Relaxed crystal structures

ThPdAl (P-62m), relaxed in r2SCAN:
{"group": "P-62m", "cell": {"a": 7.265, "c": 4.208}, "sites": [["Th", "3f", 0.4218, 0, 0], ["Pd", "1a", 0, 0, 0], ["Pd", "2d", "1/3", "2/3", 0.5], ["Al", "3g", 0.771, 0, 0.5]]}

PrPdAl (P-62m), relaxed in r2SCAN:
{"group": "P-62m", "cell": {"a": 7.245, "c": 4.245}, "sites": [["Pr", "3f", 0.4207, 0, 0], ["Pd", "1a", 0, 0, 0], ["Pd", "2d", "1/3", "2/3", 0.5], ["Al", "3g", 0.7748, 0, 0.5]]}

LuAuAl (P-62m), relaxed in r2SCAN:
{"group": "P-62m", "cell": {"a": 7.135, "c": 4.049}, "sites": [["Lu", "3f", 0.4144, 0, 0], ["Au", "1a", 0, 0, 0], ["Au", "2d", "1/3", "2/3", 0.5], ["Al", "3g", 0.758, 0, 0.5]]}

ZrPtAl (P-62m), relaxed in r2SCAN:
{"group": "P-62m", "cell": {"a": 6.797, "c": 3.984}, "sites": [["Zr", "3f", 0.4146, 0, 0], ["Pt", "1a", 0, 0, 0], ["Pt", "2d", "1/3", "2/3", 0.5], ["Al", "3g", 0.7526, 0, 0.5]]}

ThRhAl (P-62m), relaxed in r2SCAN:
{"group": "P-62m", "cell": {"a": 7.165, "c": 4.159}, "sites": [["Th", "3f", 0.4205, 0, 0], ["Rh", "1a", 0, 0, 0], ["Rh", "2d", "1/3", "2/3", 0.5], ["Al", "3g", 0.7731, 0, 0.5]]}

ThNiAl (P-62m), relaxed in r2SCAN:
{"group": "P-62m", "cell": {"a": 7.026, "c": 4.064}, "sites": [["Th", "3f", 0.4236, 0, 0], ["Ni", "1a", 0, 0, 0], ["Ni", "2d", "1/3", "2/3", 0.5], ["Al", "3g", 0.7732, 0, 0.5]]}

ZrNiAl (P-62m), relaxed in r2SCAN:
{"group": "P-62m", "cell": {"a": 6.872, "c": 3.483}, "sites": [["Zr", "3f", 0.4095, 0, 0], ["Ni", "1a", 0, 0, 0], ["Ni", "2d", "1/3", "2/3", 0.5], ["Al", "3g", 0.7526, 0, 0.5]]}

NdCuAl (P-62m), relaxed in r2SCAN:
{"group": "P-62m", "cell": {"a": 7.214, "c": 4.078}, "sites": [["Nd", "3f", 0.419, 0, 0], ["Cu", "1a", 0, 0, 0], ["Cu", "2d", "1/3", "2/3", 0.5], ["Al", "3g", 0.7741, 0, 0.5]]}

HoNiAl (P-62m), relaxed in r2SCAN:
{"group": "P-62m", "cell": {"a": 6.885, "c": 3.864}, "sites": [["Ho", "3f", 0.4176, 0, 0], ["Ni", "1a", 0, 0, 0], ["Ni", "2d", "1/3", "2/3", 0.5], ["Al", "3g", 0.7663, 0, 0.5]]}

HoCuAl (P-62m), relaxed in r2SCAN:
{"group": "P-62m", "cell": {"a": 6.981, "c": 3.974}, "sites": [["Ho", "3f", 0.4151, 0, 0], ["Cu", "1a", 0, 0, 0], ["Cu", "2d", "1/3", "2/3", 0.5], ["Al", "3g", 0.7658, 0, 0.5]]}

YMgAl (P-62m), relaxed in r2SCAN:
{"group": "P-62m", "cell": {"a": 7.355, "c": 4.546}, "sites": [["Y", "3f", 0.4325, 0, 0], ["Mg", "3g", 0.7592, 0, 0.5], ["Al", "1a", 0, 0, 0], ["Al", "2d", "1/3", "2/3", 0.5]]}

HoPdAl (P-62m), relaxed in r2SCAN:
{"group": "P-62m", "cell": {"a": 7.013, "c": 4.113}, "sites": [["Ho", "3f", 0.416, 0, 0], ["Pd", "1a", 0, 0, 0], ["Pd", "2d", "1/3", "2/3", 0.5], ["Al", "3g", 0.7654, 0, 0.5]]}
